Relaxed structures: Pm-3m ErMg(110) on I4/mcm Pt3Ge(211)

5 cells of ErMg(110) on 2 of Pt3Ge(211), with [1-1-2] along [1-31]; the film is strained by +4.6% and −0.8% in the plane and −1.4% along its normal. The learned potential PET-MAD placed the film on the substrate, for up to three pairs of terminations. DFT then relaxed up to 6 Å on each side of the interface, with the rest of the substrate held and the rest of the film rigid, and the same atoms of each slab alone.

The interface (25 Er, 20 Ge, 25 Mg and 60 Pt atoms), relaxed in r2SCAN+rVV10:
130
Lattice="-2.605 9.2345 0 -11.162 0 0 0 0 38.4" pbc="T T F"
Ge -8.114 7.729 7.671
Ge -2.533 7.729 7.671
Pt -9.611 2.975 7.9
Pt -4.03 2.975 7.9
Pt -10.602 7.232 7.902
Pt -5.021 7.232 7.902
Pt -6.931 2.922 8.014
Pt -1.35 2.922 8.014
Pt -9.552 0.255 8.294
Pt -3.971 0.255 8.294
Ge -11.107 4.893 8.257
Ge -5.527 4.893 8.257
Pt -8.471 5.445 8.575
Pt -2.89 5.445 8.575
Pt -6.773 0.341 8.77
Pt -1.192 0.341 8.77
Ge -8.278 2.713 10.017
Ge -2.697 2.713 10.017
Pt -12.412 7.268 9.973
Pt -6.831 7.268 9.973
Pt -10.815 2.17 10.17
Pt -5.234 2.17 10.17
Pt -9.639 7.253 10.425
Pt -4.058 7.253 10.425
Pt -12.209 4.574 10.533
Pt -6.628 4.574 10.533
Pt -8.566 0.431 10.921
Pt -2.985 0.431 10.921
Pt -9.496 4.59 11.122
Pt -3.915 4.59 11.122
Ge -13.67 9.151 11.073
Ge -8.089 9.151 11.073
Pt -6.902 2.197 12.334
Pt -1.321 2.197 12.334
Pt -7.861 6.45 12.423
Pt -2.28 6.45 12.423
Ge -11.013 6.777 12.37
Ge -5.432 6.777 12.37
Pt -9.674 2.336 12.67
Pt -4.093 2.336 12.67
Pt -9.55 8.658 13.025
Pt -3.969 8.658 13.025
Pt -11.31 4.565 13.248
Ge -8.151 4.182 13.277
Pt -5.706 4.52 13.277
Pt -6.798 8.862 13.378
Ge -2.664 4.216 13.459
Pt -12.349 8.87 13.475
Ge -11.237 1.589 14.486
Pt -4.011 6.2 14.592
Ge -5.359 1.727 14.699
Pt -9.572 6.455 14.702
Pt -7.801 1.335 14.767
Pt -2.527 1.249 14.88
Pt -6.709 6.581 15.02
Pt -12.396 6.508 15.085
Pt -9.519 3.583 15.216
Pt -3.923 3.574 15.549
Pt -1.148 3.652 15.602
Pt -6.667 3.779 15.744
Pt -3.229 8.514 15.704
Ge -10.88 8.357 15.759
Pt -8.209 8.842 15.915
Ge -5.7 8.507 16.255
Pt -9.875 1.024 16.494
Ge -8.432 5.357 16.602
Ge -2.904 6.054 16.842
Pt -3.914 1.477 17.59
Pt -1.183 1.5 17.611
Ge -11.002 3.65 17.669
Ge -6.04 2.741 17.846
Pt -6.909 6.816 17.842
Pt -9.653 7.194 17.758
Pt -12.429 7.757 17.837
Pt -8.602 3.115 17.883
Pt -2.478 3.891 18.047
Pt -4.886 5.104 18.077
Pt -7.646 0.589 18.151
Pt -4.245 7.98 18.284
Er -7.847 8.949 19.236
Er -10.269 0.925 19.307
Pt -11.359 5.594 19.304
Er -8.713 5.173 19.686
Er -2.71 6.393 19.899
Mg -2.234 0.575 20.02
Er -4.229 3.21 20.054
Mg -10.775 7.994 20.11
Mg -7.423 2.176 20.247
Mg -5.815 6.357 20.158
Mg -1.037 3.408 20.253
Er -11.324 5.768 22.369
Mg -9.55 2.932 22.462
Mg -8.221 6.95 22.529
Mg -13.183 8.628 22.53
Mg -4.544 1.122 22.559
Er -7.573 0.329 22.846
Er -6.469 4.061 22.75
Mg -3.316 4.901 22.761
Er -5.105 7.748 22.809
Er -1.509 2.055 22.897
Mg -2.024 0.306 25.291
Er -10.098 1.23 25.291
Mg -7.01 2.153 25.291
Er -3.922 3.077 25.291
Mg -11.996 4 25.291
Er -8.908 4.923 25.291
Mg -5.82 5.847 25.291
Er -2.732 6.77 25.291
Mg -10.806 7.694 25.291
Er -7.717 8.617 25.291
Mg -4.51 1.227 27.909
Mg -9.496 3.074 27.909
Mg -3.32 4.921 27.909
Mg -8.305 6.768 27.909
Mg -13.291 8.615 27.909
Er -7.601 0.303 27.985
Er -1.425 2.15 27.985
Er -6.41 3.997 27.985
Er -11.396 5.844 27.985
Er -5.22 7.691 27.985
Er -10.093 1.228 30.481
Er -3.917 3.075 30.481
Er -8.903 4.922 30.481
Er -2.727 6.769 30.481
Er -7.712 8.616 30.481
Mg -2.017 0.306 30.619
Mg -7.003 2.153 30.619
Mg -11.989 4 30.619
Mg -5.812 5.847 30.619
Mg -10.798 7.693 30.619

The slab of I4/mcm Pt3Ge(211) alone (20 Ge and 60 Pt atoms), relaxed in r2SCAN+rVV10:
80
Lattice="-2.605 9.2345 0 -11.162 0 0 0 0 24" pbc="T T F"
Ge -8.114 7.729 6.816
Ge -2.533 7.729 6.816
Pt -9.611 2.975 7.045
Pt -4.03 2.975 7.045
Pt -10.602 7.232 7.046
Pt -5.021 7.232 7.046
Pt -6.931 2.922 7.158
Pt -1.35 2.922 7.158
Pt -9.552 0.255 7.438
Pt -3.971 0.255 7.438
Ge -11.107 4.893 7.402
Ge -5.527 4.893 7.402
Pt -8.471 5.445 7.719
Pt -2.89 5.445 7.719
Pt -6.773 0.341 7.914
Pt -1.192 0.341 7.914
Pt -12.412 7.268 9.117
Pt -6.831 7.268 9.117
Ge -8.278 2.713 9.161
Ge -2.697 2.713 9.161
Pt -10.815 2.17 9.314
Pt -5.234 2.17 9.314
Pt -9.639 7.253 9.57
Pt -4.058 7.253 9.57
Pt -12.209 4.574 9.677
Pt -6.628 4.574 9.677
Pt -8.566 0.431 10.066
Pt -2.985 0.431 10.066
Ge -13.67 9.151 10.217
Ge -8.089 9.151 10.217
Pt -9.496 4.59 10.267
Pt -3.915 4.59 10.267
Pt -6.902 2.197 11.478
Pt -1.321 2.197 11.478
Ge -11.013 6.777 11.515
Ge -5.432 6.777 11.515
Pt -7.861 6.45 11.567
Pt -2.28 6.45 11.567
Pt -9.674 2.336 11.814
Pt -4.093 2.336 11.814
Pt -9.55 8.658 12.17
Pt -3.969 8.658 12.17
Pt -11.313 4.542 12.405
Pt -5.733 4.542 12.406
Ge -8.172 4.198 12.513
Ge -2.591 4.199 12.514
Pt -12.324 8.839 12.495
Pt -6.743 8.838 12.495
Ge -11.101 1.813 13.78
Ge -5.521 1.814 13.78
Pt -9.665 6.38 13.764
Pt -4.084 6.379 13.764
Pt -8.02 1.339 13.94
Pt -2.439 1.339 13.939
Pt -12.536 6.429 14.305
Pt -6.954 6.429 14.306
Pt -9.588 3.715 14.433
Pt -4.007 3.713 14.434
Pt -8.384 8.804 14.694
Pt -2.803 8.803 14.694
Ge -10.919 8.289 14.842
Ge -5.338 8.289 14.841
Pt -6.782 3.747 14.884
Pt -1.201 3.746 14.881
Pt -9.774 1.386 16.099
Pt -4.191 1.384 16.101
Pt -10.75 5.573 16.302
Pt -5.163 5.572 16.302
Pt -6.981 1.519 16.547
Pt -1.399 1.515 16.545
Ge -8.18 6.117 16.518
Ge -2.594 6.117 16.52
Pt -6.699 8.042 16.849
Pt -12.28 8.046 16.85
Pt -8.585 3.76 16.954
Pt -2.997 3.76 16.955
Pt -9.627 8.063 16.994
Pt -4.045 8.061 16.994
Ge -11.05 3.285 17.199
Ge -5.463 3.284 17.197

The strained slab of Pm-3m ErMg(110) alone (25 Er and 25 Mg atoms), relaxed in r2SCAN+rVV10:
50
Lattice="-2.605 9.2345 0 -11.162 0 0 0 0 24" pbc="T T F"
Mg -2.02 0.288 6.707
Mg -7.006 2.135 6.707
Mg -11.992 3.982 6.707
Mg -5.816 5.829 6.707
Mg -10.801 7.676 6.707
Er -10.094 1.212 6.965
Er -3.918 3.058 6.965
Er -8.904 4.905 6.965
Er -2.727 6.752 6.965
Er -7.713 8.599 6.965
Er -7.601 0.288 9.329
Er -1.425 2.135 9.329
Er -6.411 3.982 9.329
Er -11.397 5.829 9.329
Er -5.221 7.676 9.329
Mg -4.513 1.212 9.464
Mg -9.499 3.058 9.464
Mg -3.323 4.905 9.464
Mg -8.309 6.752 9.464
Mg -13.294 8.599 9.464
Mg -2.023 0.289 12.002
Er -10.097 1.212 12.002
Mg -7.009 2.136 12.002
Er -3.921 3.059 12.002
Mg -11.995 3.983 12.002
Er -8.907 4.906 12.002
Mg -5.819 5.83 12.002
Er -2.731 6.753 12.002
Mg -10.805 7.677 12.002
Er -7.716 8.6 12.002
Mg -4.509 1.21 14.62
Mg -9.495 3.057 14.62
Mg -3.319 4.904 14.62
Mg -8.304 6.751 14.62
Mg -13.29 8.598 14.62
Er -7.6 0.286 14.696
Er -1.424 2.133 14.696
Er -6.409 3.98 14.696
Er -11.395 5.827 14.696
Er -5.219 7.674 14.696
Er -10.092 1.211 17.192
Er -3.916 3.058 17.192
Er -8.902 4.905 17.192
Er -2.726 6.752 17.192
Er -7.711 8.598 17.192
Mg -2.016 0.289 17.33
Mg -7.002 2.136 17.33
Mg -11.988 3.983 17.33
Mg -5.811 5.829 17.33
Mg -10.797 7.676 17.33
